Relaxed point defects in GeTi3O8 (Cmmm)

Each is one defect in a periodic cell, named by the atoms that it adds and removes. Nearby atoms may have rearranged, and its site needn't be the most stable one. Unless it was free, the lattice is the bulk crystal's, which may come from another functional.

One Ti vacancy (Ge8O64Ti23, charge -4), loosely relaxed in r2SCAN:
95
Lattice="6.4278 -6.4402 -5.8783 6.4278 6.4402 -5.8783 6.4278 -6.4402 5.8783" pbc="T T T"
O 12.857 -1.329 -10.483
Ti 9.662 -3.212 -8.816
O 11.595 -3.215 -8.817
O 14.123 -3.214 -8.817
O 10.854 0 -8.816
Ti 9.648 3.212 -8.816
Ti 9.729 0 -7.389
O 9.64 -4.461 -7.315
O 16.073 -4.461 -7.315
Ti 12.863 -3.085 -7.344
O 9.672 -1.977 -7.298
O 9.671 1.976 -7.299
O 12.857 -1.329 -7.149
O 7.74 -3.177 -5.915
Ge 9.642 -3.221 -5.877
O 8.352 -0.001 -5.871
O 7.741 3.178 -5.918
Ge 6.429 -6.44 -5.847
O 11.545 -3.264 -5.839
O 14.168 -3.263 -5.836
Ge 6.429 -0.002 -5.848
O 10.931 0 -5.845
O 6.428 -5.11 -4.605
O 9.613 -4.464 -4.455
O 16.099 -4.464 -4.456
O 12.857 -7.677 -4.447
Ti 9.556 -6.44 -4.368
Ti 16.158 -6.44 -4.366
O 12.856 -5.205 -4.447
Ti 6.422 -3.353 -4.41
Ti 12.851 -3.232 -4.434
O 9.646 -1.98 -4.44
O 6.428 -1.25 -4.441
O 12.856 -1.254 -4.426
Ti 9.615 0 -4.435
O 6.429 1.25 -4.442
O 9.645 1.98 -4.439
Ti 6.436 3.356 -4.416
Ti 9.638 -9.652 -2.938
O 11.593 -9.633 -2.938
O 14.122 -9.633 -2.937
O 8.433 -6.441 -2.938
O 10.905 -6.441 -2.938
Ti 12.856 -6.44 -2.938
O 14.805 -6.441 -2.938
O 5.163 -3.226 -2.938
O 7.691 -3.225 -2.937
Ti 9.621 -3.227 -2.937
O 11.591 -3.249 -2.938
O 14.121 -3.249 -2.938
O 4.464 0.001 -2.938
Ti 6.429 0.005 -2.938
O 8.393 0 -2.938
O 10.892 0 -2.938
Ti 12.856 -0.004 -2.938
Ti 9.555 -6.44 -1.508
Ti 6.42 -3.352 -1.463
O 12.856 -1.254 -1.451
Ti 12.861 -9.652 -1.444
O 9.614 -8.417 -1.42
O 12.857 -7.678 -1.43
O 12.856 -5.205 -1.429
O 9.615 -4.464 -1.42
Ti 12.85 -3.232 -1.447
O 3.212 -1.98 -1.436
O 9.646 -1.98 -1.435
O 6.429 -1.25 -1.436
Ti 3.242 0 -1.441
Ti 9.616 0 -1.442
O 6.43 1.25 -1.434
O 6.428 -5.11 -1.271
Ge 9.643 -9.661 0.002
O 11.546 -9.618 -0.039
Ge 6.428 -6.439 -0.029
O 8.354 -6.44 0.034
O 10.934 -6.441 0.007
O 11.545 -3.263 -0.037
Ge 3.215 -3.22 0.001
O 5.118 -3.178 0.043
O 7.74 -3.178 0.04
Ge 9.643 -3.221 0.002
O 1.926 0 -0.032
O 4.506 -0.001 -0.005
Ge 6.429 -0.002 -0.029
O 8.353 -0.001 -0.004
O 10.931 0 -0.031
O 9.639 -8.42 1.439
Ti 9.67 -6.44 1.443
O 9.641 -4.461 1.439
Ti 6.436 -3.212 1.448
O 3.186 -1.977 1.423
O 9.672 -1.977 1.423
O 6.429 -5.188 1.454
O 8.393 -6.442 2.94
O 6.429 -5.188 4.428

One Ge vacancy (Ge7O64Ti24, charge -4), loosely relaxed in r2SCAN:
95
Lattice="6.4278 -6.4402 -5.8783 6.4278 6.4402 -5.8783 6.4278 -6.4402 5.8783" pbc="T T T"
O 12.856 -1.37 -10.123
O 10.882 0.002 -8.797
Ti 9.627 0 -7.351
O 9.618 -4.459 -7.31
O 16.096 -4.459 -7.309
Ti 12.856 -3.172 -7.344
O 9.649 -1.979 -7.303
O 12.856 -1.257 -7.284
O 9.649 1.979 -7.302
O 7.724 -3.205 -5.879
Ge 9.639 -3.222 -5.879
O 11.551 -3.241 -5.88
O 14.161 -3.242 -5.88
Ge 6.429 -0.002 -5.879
O 8.346 0 -5.879
O 10.919 0 -5.88
O 7.724 3.207 -5.881
O 12.856 -7.687 -4.453
Ti 9.592 -6.44 -4.458
Ti 16.117 -6.44 -4.459
O 12.856 -5.196 -4.451
O 9.648 -1.979 -4.456
O 12.857 -1.26 -4.475
O 6.429 1.24 -4.451
O 9.648 1.979 -4.456
O 9.618 -4.459 -4.449
O 16.094 -4.458 -4.449
Ti 6.429 -3.248 -4.418
Ti 12.857 -3.187 -4.418
O 6.429 -1.234 -4.446
Ti 9.632 0 -4.404
Ti 6.429 3.273 -4.422
O 6.428 -5.057 -4.251
Ti 6.425 -6.423 -3.085
O 11.582 -9.596 -2.971
O 14.131 -9.596 -2.971
O 11.581 -3.286 -2.973
O 14.131 -3.287 -2.973
O 4.477 0.003 -2.959
O 8.38 0.003 -2.96
O 10.883 -0.001 -2.961
O 8.402 -6.438 -2.919
O 10.903 -6.441 -2.921
Ti 12.854 -6.448 -2.945
O 14.806 -6.441 -2.92
Ti 3.214 -3.221 -2.94
O 5.153 -3.153 -2.908
O 7.704 -3.153 -2.907
Ti 9.642 -3.22 -2.94
Ti 6.43 0.024 -2.936
Ti 3.214 3.22 -2.94
O 5.154 3.155 -2.91
O 7.703 3.156 -2.909
Ti 12.86 -0.008 -2.795
O 12.856 -1.38 -1.631
Ti 12.856 -9.706 -1.459
Ti 9.651 -6.441 -1.472
Ti 6.428 -3.246 -1.463
Ti 12.856 -3.185 -1.463
O 9.636 -8.419 -1.424
O 12.856 -7.679 -1.432
O 6.428 -5.179 -1.406
O 12.855 -5.205 -1.432
O 9.637 -4.462 -1.424
O 3.19 -1.981 -1.431
O 9.667 -1.981 -1.431
O 6.429 -1.243 -1.431
Ti 3.165 0 -1.414
Ti 9.695 0 -1.419
O 6.429 1.248 -1.425
Ge 9.646 -9.662 -0.001
O 11.561 -9.645 0
Ge 6.429 -6.439 -0.001
O 8.366 -6.439 -0.001
O 10.939 -6.441 -0.001
Ge 3.211 -3.218 -0.001
O 5.123 -3.198 0
O 7.734 -3.198 -0.001
Ge 9.646 -3.218 -0.001
O 11.561 -3.233 -0.002
O 2.031 0 0
O 4.531 0 0
Ge 6.429 -0.001 -0.001
O 8.328 0 -0.001
O 10.824 0 0
O 9.635 -8.418 1.423
O 6.429 -5.182 1.405
O 9.636 -4.462 1.422
O 3.189 -1.982 1.43
O 9.667 -1.982 1.43
Ti 9.66 -6.44 1.474
Ti 6.429 -3.262 1.464
O 8.404 -6.442 2.918
Ti 3.214 -3.221 2.938
O 6.428 -5.067 4.245

One interstitial O atom (Ge8O65Ti24, charge -2), loosely relaxed in r2SCAN:
97
Lattice="6.4278 -6.4402 -5.8783 6.4278 6.4402 -5.8783 6.4278 -6.4402 5.8783" pbc="T T T"
O 12.829 -1.257 -10.333
Ti 9.649 -3.198 -8.82
O 14.095 -3.111 -8.82
O 10.886 -0.004 -8.82
O 9.639 -4.497 -7.329
Ti 12.858 -3.194 -7.331
O 9.647 -2.006 -7.321
O 12.829 -1.257 -7.306
Ti 9.659 -0.035 -7.304
O 9.643 1.968 -7.311
O 16.225 -4.448 -7.156
Ge 9.646 -3.321 -5.889
O 11.589 -3.303 -5.912
O 7.72 -3.24 -5.887
O 14.147 -3.22 -5.876
Ge 6.416 -0.021 -5.868
O 8.347 -0.023 -5.853
O 10.929 -0.02 -5.882
Ge 12.869 -0.03 -5.875
O 7.719 3.22 -5.887
Ge 6.44 6.41 -5.886
O 9.791 -2.022 -4.599
O 9.795 1.993 -4.607
O 12.863 -7.696 -4.455
Ti 16.086 -6.475 -4.455
O 6.406 -5.219 -4.468
O 12.866 -5.214 -4.465
O 16.071 -4.471 -4.452
Ti 9.624 -6.45 -4.411
O 9.631 -4.477 -4.429
Ti 6.426 -3.197 -4.436
Ti 12.821 -3.191 -4.407
O 6.448 -1.256 -4.436
O 12.853 -1.267 -4.45
Ti 9.604 -0.01 -4.357
O 6.461 1.216 -4.438
Ti 6.431 3.247 -4.431
O 8.362 -6.451 -2.942
Ti 6.428 -6.368 -2.94
O 10.903 -6.446 -2.942
Ti 12.864 -6.36 -2.941
O 14.812 -6.449 -2.941
O 7.663 -3.368 -2.942
O 5.173 -3.253 -2.942
O 14.1 -3.267 -2.942
Ti 16.068 -3.332 -2.943
O 11.587 -3.217 -2.943
Ti 9.525 -2.957 -2.941
O 8.562 -1.055 -2.941
O 4.497 -0.01 -2.941
Ti 6.839 0.04 -2.942
O 10.938 -0.011 -2.942
O 8.58 1.053 -2.941
Ti 9.539 2.934 -2.942
O 5.173 3.194 -2.943
Ti 12.826 -9.617 -1.478
O 9.639 -8.433 -1.459
Ti 9.622 -6.451 -1.471
O 9.632 -4.477 -1.456
Ti 6.423 -3.196 -1.45
Ti 12.82 -3.192 -1.477
O 3.215 -1.979 -1.458
Ti 3.29 -0.03 -1.496
Ti 9.605 -0.009 -1.524
O 12.864 -7.697 -1.429
O 6.406 -5.219 -1.415
O 12.865 -5.214 -1.417
O 6.448 -1.256 -1.447
O 12.852 -1.267 -1.434
O 6.461 1.216 -1.445
O 9.792 -2.021 -1.284
Ge 9.642 -9.588 0.006
O 11.59 -9.605 0.028
O 8.352 -6.463 0.001
O 10.946 -6.457 -0.005
Ge 9.646 -3.321 0.005
O 11.589 -3.302 0.029
O 5.163 -3.167 -0.033
O 7.72 -3.24 0.002
Ge 3.214 -3.148 -0.013
O 1.924 -0.024 -0.007
O 4.518 -0.017 0
Ge 6.416 -0.019 -0.014
O 8.347 -0.023 -0.031
O 10.929 -0.022 0.001
O 6.429 -5.209 1.416
O 9.638 -4.497 1.444
O 9.646 -2.005 1.437
O 9.642 -8.419 1.452
Ti 9.719 -6.469 1.493
Ti 6.402 -3.176 1.47
O 3.21 -1.994 1.454
O 8.395 -6.451 2.937
Ti 6.472 -6.355 2.937
O 5.166 -3.273 2.935
O 7.678 -3.229 2.936
O 6.428 -5.209 4.458

One interstitial O atom (Ge8O65Ti24, charge -3, atomic moments summing to 0.9 μB), loosely relaxed in r2SCAN:
97
Lattice="6.4278 -6.4402 -5.8783 6.4278 6.4402 -5.8783 6.4278 -6.4402 5.8783" pbc="T T T"
O 12.835 -1.262 -10.331
Ti 9.651 -3.187 -8.82
O 14.097 -3.101 -8.82
O 10.887 -0.005 -8.82
O 9.641 -4.497 -7.329
Ti 12.861 -3.229 -7.331
O 9.648 -2.01 -7.318
O 12.835 -1.262 -7.31
Ti 9.657 -0.032 -7.279
O 9.647 1.975 -7.311
O 16.221 -4.446 -7.155
Ge 9.647 -3.321 -5.888
O 11.59 -3.295 -5.907
O 7.721 -3.242 -5.891
O 14.149 -3.219 -5.869
O 8.335 -0.019 -5.882
O 10.946 -0.018 -5.894
Ge 12.866 -0.026 -5.883
O 7.721 3.222 -5.893
Ge 6.438 6.414 -5.879
O 9.788 -2.023 -4.602
O 9.791 1.995 -4.607
Ti 16.085 -6.472 -4.481
O 6.41 -5.213 -4.46
O 12.855 -5.205 -4.453
O 16.075 -4.464 -4.452
O 6.449 -1.26 -4.457
O 12.863 -1.264 -4.451
O 6.456 1.232 -4.458
O 12.853 -7.7 -4.448
Ti 9.619 -6.452 -4.405
O 9.633 -4.475 -4.428
Ti 6.429 -3.195 -4.435
Ti 12.821 -3.188 -4.406
Ti 6.433 3.211 -4.43
Ti 9.593 -0.013 -4.337
O 8.363 -6.452 -2.942
Ti 6.401 -6.396 -2.941
O 10.9 -6.449 -2.942
Ti 12.881 -6.369 -2.941
O 14.81 -6.449 -2.942
O 7.663 -3.372 -2.942
O 14.105 -3.261 -2.941
Ti 16.07 -3.334 -2.942
O 5.172 -3.241 -2.942
O 11.586 -3.203 -2.942
Ti 9.523 -2.953 -2.941
O 8.551 -1.077 -2.941
O 4.497 -0.013 -2.941
Ti 6.873 0.007 -2.942
O 10.963 -0.015 -2.941
O 8.561 1.06 -2.941
Ti 9.533 2.926 -2.942
O 5.171 3.196 -2.942
Ti 12.825 -9.622 -1.48
O 9.639 -8.434 -1.458
Ti 9.617 -6.453 -1.478
O 9.633 -4.474 -1.456
Ti 6.426 -3.194 -1.451
Ti 12.82 -3.188 -1.477
O 3.216 -1.977 -1.456
Ti 3.291 -0.028 -1.498
Ti 9.594 -0.012 -1.546
O 12.854 -7.7 -1.436
O 6.411 -5.213 -1.423
O 12.854 -5.205 -1.43
O 6.45 -1.26 -1.427
O 12.862 -1.264 -1.433
O 6.456 1.232 -1.426
O 9.788 -2.022 -1.281
Ge 9.644 -9.587 0.006
O 11.59 -9.61 0.026
O 8.35 -6.46 -0.001
O 10.941 -6.455 -0.01
Ge 12.841 -6.45 0.006
Ge 9.646 -3.321 0.005
O 11.589 -3.295 0.024
O 5.162 -3.171 -0.032
O 7.721 -3.242 0.006
Ge 3.216 -3.147 -0.012
O 1.921 -0.021 -0.005
O 4.513 -0.015 0.005
Ge 6.413 -0.01 -0.011
O 8.336 -0.019 -0.002
O 10.946 -0.019 0.011
O 6.438 -5.203 1.416
O 9.64 -4.497 1.445
O 9.648 -2.009 1.435
O 9.643 -8.417 1.451
Ti 9.72 -6.468 1.496
Ti 6.4 -3.181 1.472
O 3.21 -1.995 1.453
O 8.401 -6.453 2.937
Ti 6.46 -6.362 2.937
O 5.165 -3.277 2.935
O 7.68 -3.224 2.936
O 6.437 -5.203 4.458

One interstitial Ti atom (Ge8O64Ti25, charge +4), loosely relaxed in r2SCAN:
97
Lattice="6.4278 -6.4402 -5.8783 6.4278 6.4402 -5.8783 6.4278 -6.4402 5.8783" pbc="T T T"
O 12.892 -1.241 -10.329
O 10.927 -0.014 -8.82
Ti 9.659 -0.081 -7.365
O 9.646 -4.461 -7.286
O 16.119 -4.411 -7.289
Ti 12.814 -3.147 -7.319
O 9.629 -1.98 -7.3
O 12.893 -1.241 -7.312
O 9.675 1.969 -7.285
O 8.376 -6.441 -5.861
Ge 9.599 -3.186 -5.879
O 14.153 -3.205 -5.9
Ge 6.502 -0.019 -5.877
O 10.984 -0.048 -5.884
O 7.727 3.236 -5.862
O 7.692 -3.219 -5.848
O 11.548 -3.13 -5.847
O 8.411 0.014 -5.849
O 12.901 -7.666 -4.462
O 6.412 -5.232 -4.473
O 12.885 -5.185 -4.477
O 9.693 -4.488 -4.539
O 16.102 -4.471 -4.477
Ti 6.303 -3.363 -4.488
Ti 9.797 0.167 -4.484
O 6.408 1.281 -4.534
O 9.692 2.03 -4.473
Ti 9.718 -6.496 -4.444
Ti 16.087 -6.522 -4.395
Ti 12.925 -3.13 -4.447
O 12.912 -1.229 -4.426
Ti 6.391 3.293 -4.439
O 9.476 -1.972 -4.282
O 6.624 -1.238 -4.282
Ti 9.605 -9.613 -2.941
O 11.609 -9.632 -2.943
Ti 6.495 -6.462 -2.943
O 8.428 -6.403 -2.942
O 14.844 -6.409 -2.942
O 10.923 -6.337 -2.942
Ti 12.905 -6.255 -2.941
Ti 9.885 -3.603 -2.944
O 7.696 -3.422 -2.94
Ti 16.062 -3.364 -2.942
O 14.124 -3.271 -2.942
O 5.178 -3.235 -2.941
O 11.649 -3.232 -2.942
Ti 8.057 -1.603 -2.941
O 4.453 0.026 -2.941
O 10.925 0.03 -2.942
O 8.406 0.219 -2.943
Ti 6.22 0.386 -2.941
O 5.181 3.142 -2.942
O 7.681 3.201 -2.942
O 9.476 -1.971 -1.601
O 6.624 -1.237 -1.602
Ti 12.875 -9.562 -1.49
O 3.188 -1.977 -1.459
O 12.913 -1.228 -1.457
O 9.64 -8.404 -1.431
O 12.902 -7.666 -1.421
Ti 9.712 -6.495 -1.443
O 6.411 -5.233 -1.409
O 12.885 -5.184 -1.406
Ti 6.304 -3.366 -1.396
Ti 12.923 -3.13 -1.434
Ti 3.179 -0.074 -1.435
Ti 9.798 0.165 -1.398
O 9.695 -4.486 -1.346
O 6.409 1.282 -1.348
Ge 9.626 -9.628 0.023
O 11.545 -9.598 -0.01
Ge 6.475 -6.459 0.021
O 10.983 -6.516 0.032
O 8.376 -6.442 -0.022
Ge 3.2 -3.188 -0.029
O 5.118 -3.158 0.004
O 7.694 -3.219 -0.036
Ge 9.601 -3.186 -0.004
O 11.549 -3.129 -0.036
O 4.556 -0.075 -0.038
Ge 0.048 -0.017 -0.026
Ge 6.503 -0.019 -0.005
O 8.412 0.014 -0.034
O 10.984 -0.048 0.001
Ti 9.611 -6.513 1.426
O 6.428 -5.175 1.401
O 9.647 -4.461 1.402
O 3.211 -1.964 1.426
O 9.629 -1.98 1.417
O 9.615 -8.417 1.453
Ti 6.448 -3.122 1.48
O 8.407 -6.377 2.936
Ti 6.473 -6.275 2.937
Ti 9.632 -3.388 2.937
O 7.691 -3.238 2.936
O 6.427 -5.175 4.472

One interstitial Ge atom (Ge9O64Ti24, charge +4), loosely relaxed in r2SCAN:
97
Lattice="6.4278 -6.4402 -5.8783 6.4278 6.4402 -5.8783 6.4278 -6.4402 5.8783" pbc="T T T"
O 12.806 -1.242 -10.326
O 14.115 -3.194 -8.837
O 10.889 -0.003 -8.781
Ti 12.86 -0.015 -8.745
Ti 9.602 -0.125 -7.368
O 9.578 -4.49 -7.301
O 15.988 -4.496 -7.337
Ti 12.872 -3.169 -7.344
O 9.665 -2.003 -7.286
O 12.868 -1.236 -7.287
O 9.559 1.94 -7.246
Ge 12.856 -6.456 -5.858
Ge 9.743 -3.296 -5.914
Ge 16.023 -3.266 -5.875
O 11.603 -3.249 -5.895
O 14.149 -3.189 -5.859
O 10.986 0.049 -5.947
O 7.719 3.272 -5.856
O 7.735 -3.003 -5.716
O 8.334 -0.214 -5.717
O 6.416 -5.243 -4.462
O 12.869 -5.184 -4.464
O 9.64 -4.474 -4.47
O 16.101 -4.492 -4.453
O 9.798 -1.983 -4.45
O 6.272 -1.233 -4.452
O 6.427 1.257 -4.471
O 9.654 2.026 -4.463
O 12.821 -7.672 -4.427
Ti 9.653 -6.501 -4.411
Ti 16.096 -6.52 -4.415
Ti 6.082 -3.458 -4.411
Ti 12.883 -3.1 -4.424
Ge 8.035 -1.609 -4.381
O 12.821 -1.208 -4.437
Ti 9.987 0.239 -4.412
Ti 6.415 3.286 -4.41
O 7.683 -2.996 -3.114
O 8.383 -0.22 -3.115
O 8.381 -6.465 -2.959
Ti 12.857 -6.293 -2.972
O 11.607 -9.656 -2.903
Ti 9.636 -9.639 -2.868
O 14.109 -9.642 -2.94
O 14.815 -6.456 -2.941
O 10.89 -6.38 -2.908
Ti 9.778 -3.447 -2.883
Ti 15.993 -3.387 -2.897
O 5.138 -3.309 -2.863
O 11.614 -3.276 -2.93
O 14.103 -3.224 -2.947
O 4.453 0.058 -2.93
O 10.929 0.09 -2.863
Ti 6.291 0.233 -2.884
O 5.178 3.161 -2.908
Ti 12.893 -9.537 -1.488
Ti 9.622 -6.488 -1.466
O 6.508 -5.163 -1.458
O 3.213 -1.986 -1.464
O 9.647 -2.014 -1.458
O 6.42 -1.203 -1.458
O 12.856 -1.232 -1.464
O 9.628 -8.422 -1.408
O 12.831 -7.656 -1.408
O 12.917 -5.169 -1.424
O 9.56 -4.487 -1.385
Ti 6.47 -3.118 -1.423
Ti 12.879 -3.147 -1.413
Ti 3.189 -0.075 -1.413
Ti 9.598 -0.097 -1.425
O 6.509 1.269 -1.384
O 11.511 -9.707 -0.069
O 8.347 -6.471 0.019
Ge 6.473 -6.394 0.004
O 10.893 -6.409 -0.017
Ge 12.751 -6.362 -0.037
Ge 3.218 -3.174 -0.018
O 5.15 -3.198 -0.04
O 7.718 -3.171 0.017
Ge 9.64 -3.201 0.02
O 11.561 -3.23 -0.02
O 1.922 -0.05 0.023
O 4.507 0.013 -0.02
O 8.35 -0.047 0.018
O 10.918 -0.019 -0.04
Ge 12.85 -0.043 -0.018
O 9.675 -8.451 1.441
O 6.396 -5.166 1.425
O 9.626 -4.474 1.413
O 3.261 -1.976 1.432
Ti 9.614 -6.562 1.453
Ti 6.402 -3.141 1.465
O 9.675 -1.987 1.452
O 8.394 -6.433 2.931
Ti 9.64 -3.371 2.907
Ti 6.503 -6.278 2.981
O 6.508 -5.158 4.51

One interstitial Ge atom (Ge9O64Ti24, charge +2), loosely relaxed in r2SCAN:
97
Lattice="6.4278 -6.4402 -5.8783 6.4278 6.4402 -5.8783 6.4278 -6.4402 5.8783" pbc="T T T"
O 12.849 -1.206 -10.345
O 14.152 -3.136 -8.871
O 10.918 0.105 -8.859
O 11.638 -3.186 -8.83
Ti 12.847 -0.1 -8.819
O 9.65 -4.562 -7.577
O 9.642 -1.809 -7.563
Ti 12.973 -3.227 -7.388
Ti 9.738 0.195 -7.44
O 16.052 -4.43 -7.33
O 12.831 -1.219 -7.296
O 9.58 2.024 -7.283
O 8.357 -6.379 -5.88
O 14.762 -6.382 -5.88
O 17.345 -6.37 -5.88
Ge 12.847 -6.346 -5.88
O 10.873 -6.025 -5.88
Ge 10.241 -4.184 -5.88
O 11.764 -3.244 -5.88
O 14.22 -3.166 -5.88
O 7.513 -3.123 -5.878
Ge 9.033 -2.184 -5.878
O 8.408 -0.335 -5.879
Ge 6.435 -0.009 -5.88
O 10.921 0.032 -5.879
O 7.73 3.292 -5.879
O 12.792 -7.619 -4.497
O 12.832 -1.218 -4.464
O 6.495 1.246 -4.484
O 9.582 2.024 -4.476
Ti 16.033 -6.44 -4.443
O 6.447 -5.166 -4.444
O 12.877 -5.138 -4.426
O 16.051 -4.43 -4.43
Ti 6.319 -3.281 -4.37
Ti 12.972 -3.228 -4.371
O 6.401 -1.235 -4.443
Ti 6.421 3.17 -4.442
Ti 9.532 -6.556 -4.321
Ti 9.74 0.195 -4.319
O 9.649 -4.56 -4.182
O 9.642 -1.808 -4.195
Ti 16.078 -9.621 -2.971
O 14.813 -6.368 -2.959
O 4.465 -0.024 -2.963
Ti 9.646 -9.612 -2.86
O 14.078 -9.603 -2.945
O 8.363 -6.484 -2.896
O 10.893 -6.463 -2.92
Ti 12.85 -6.531 -2.946
O 5.136 -3.198 -2.889
O 7.65 -3.162 -2.933
Ti 9.646 -3.178 -2.911
O 11.638 -3.185 -2.93
O 14.151 -3.135 -2.888
Ti 6.423 -0.088 -2.935
Ti 12.848 -0.103 -2.939
O 8.385 0.075 -2.921
O 10.918 0.103 -2.901
Ti 3.105 -0.117 -1.561
Ti 12.748 -9.722 -1.511
O 6.448 1.302 -1.454
O 9.662 -8.377 -1.436
O 12.828 -7.676 -1.438
Ti 9.673 -6.365 -1.435
O 6.439 -5.171 -1.432
O 12.922 -5.194 -1.397
O 9.637 -4.435 -1.394
Ti 6.445 -3.251 -1.442
Ti 12.847 -3.272 -1.44
O 3.272 -1.946 -1.396
O 9.649 -1.93 -1.391
O 6.364 -1.179 -1.385
O 12.848 -1.206 -1.413
Ti 9.605 0.001 -1.439
Ge 12.836 -12.835 -0.001
O 11.497 -9.67 0
Ge 9.646 -9.627 -0.001
Ge 6.437 -6.397 -0.002
O 8.359 -6.431 -0.002
O 10.948 -6.41 -0.002
Ge 3.218 -3.184 -0.002
O 5.128 -3.236 -0.001
O 7.718 -3.174 -0.001
Ge 9.645 -3.181 -0.001
O 11.571 -3.21 -0.001
O 9.66 -8.376 1.433
Ti 9.672 -6.366 1.43
O 6.438 -5.172 1.429
O 9.636 -4.436 1.39
Ti 6.447 -3.253 1.439
O 3.273 -1.946 1.394
O 9.648 -1.93 1.39
Ti 9.645 -9.614 2.857
O 8.363 -6.483 2.893
O 5.136 -3.198 2.886
O 6.445 -5.166 4.442

O in place of one Ti atom (Ge8O65Ti23, charge -2), loosely relaxed in r2SCAN:
96
Lattice="6.4278 -6.4402 -5.8783 6.4278 6.4402 -5.8783 6.4278 -6.4402 5.8783" pbc="T T T"
O 12.588 -1.229 -10.389
O 12.348 -0.577 -9.139
O 10.949 -0.13 -8.969
Ti 12.871 -3.141 -7.353
O 9.628 -4.47 -7.325
O 16.059 -4.464 -7.341
O 9.698 -1.983 -7.305
Ti 9.661 0.032 -7.317
O 9.667 1.961 -7.306
O 12.914 -1.414 -7.029
O 10.923 -6.43 -5.876
O 17.325 -6.383 -5.929
O 7.746 -3.152 -5.937
Ge 9.653 -3.24 -5.883
Ge 16.075 -3.242 -5.884
O 8.384 -0.014 -5.918
O 10.944 -0.01 -5.875
Ge 9.64 3.211 -5.877
O 7.711 3.255 -5.854
O 11.55 -3.307 -5.83
O 14.178 -3.315 -5.82
O 6.451 -5.068 -4.647
Ti 15.988 -6.391 -4.49
O 9.659 -1.981 -4.458
O 6.444 -1.242 -4.471
O 6.439 1.217 -4.459
O 9.632 1.965 -4.455
O 12.875 -7.657 -4.45
Ti 9.54 -6.412 -4.376
O 12.878 -5.202 -4.447
O 9.595 -4.467 -4.449
O 16.097 -4.47 -4.448
Ti 6.434 -3.33 -4.42
Ti 12.865 -3.176 -4.448
O 12.859 -1.251 -4.396
Ti 9.672 0.031 -4.408
Ti 6.413 3.062 -4.403
O 11.591 -9.623 -2.954
O 14.125 -9.628 -2.954
Ti 16.061 -9.559 -2.956
O 8.392 -0.028 -2.971
O 10.906 -0.003 -2.954
O 7.68 3.248 -2.983
Ti 9.652 -9.575 -2.941
O 8.43 -6.48 -2.943
O 10.918 -6.421 -2.936
O 14.888 -6.424 -2.942
Ti 12.801 -6.329 -2.931
O 5.166 -3.215 -2.946
O 7.69 -3.205 -2.937
Ti 9.629 -3.161 -2.947
O 11.598 -3.246 -2.924
O 14.117 -3.225 -2.917
Ti 3.222 -3.128 -2.944
Ti 6.446 -0.158 -2.881
O 4.477 -0.032 -2.929
O 5.166 3.2 -2.949
Ti 12.866 -9.591 -1.452
O 12.879 -7.66 -1.46
Ti 9.531 -6.411 -1.505
Ti 6.423 -3.429 -1.471
Ti 12.844 -3.139 -1.463
Ti 9.667 0.032 -1.503
O 6.436 1.223 -1.452
O 9.604 -8.423 -1.42
O 12.892 -5.188 -1.408
O 9.617 -4.468 -1.435
O 3.211 -1.985 -1.421
O 9.649 -1.974 -1.434
O 6.423 -1.275 -1.405
O 12.828 -1.222 -1.393
Ti 3.237 0.049 -1.436
O 6.423 -5.182 -1.306
O 11.549 -9.603 -0.055
Ge 12.828 -12.796 -0.026
Ge 6.45 -6.46 -0.008
Ge 12.853 -6.467 -0.005
O 8.371 -6.428 0.043
O 10.945 -6.444 -0.009
O 11.553 -3.259 -0.015
O 5.124 -3.201 0.024
O 7.727 -3.211 0.017
Ge 9.635 -3.238 -0.014
O 1.896 -0.029 -0.012
Ge 6.393 0.02 -0.02
O 8.336 -0.002 -0.042
O 9.641 -8.424 1.424
Ti 9.716 -6.392 1.435
O 6.432 -5.191 1.446
O 9.655 -4.469 1.436
Ti 6.425 -3.134 1.431
O 3.214 -1.975 1.416
O 9.639 -1.984 1.389
O 8.403 -6.458 2.943
Ti 6.503 -6.353 2.909
O 6.43 -5.16 4.394
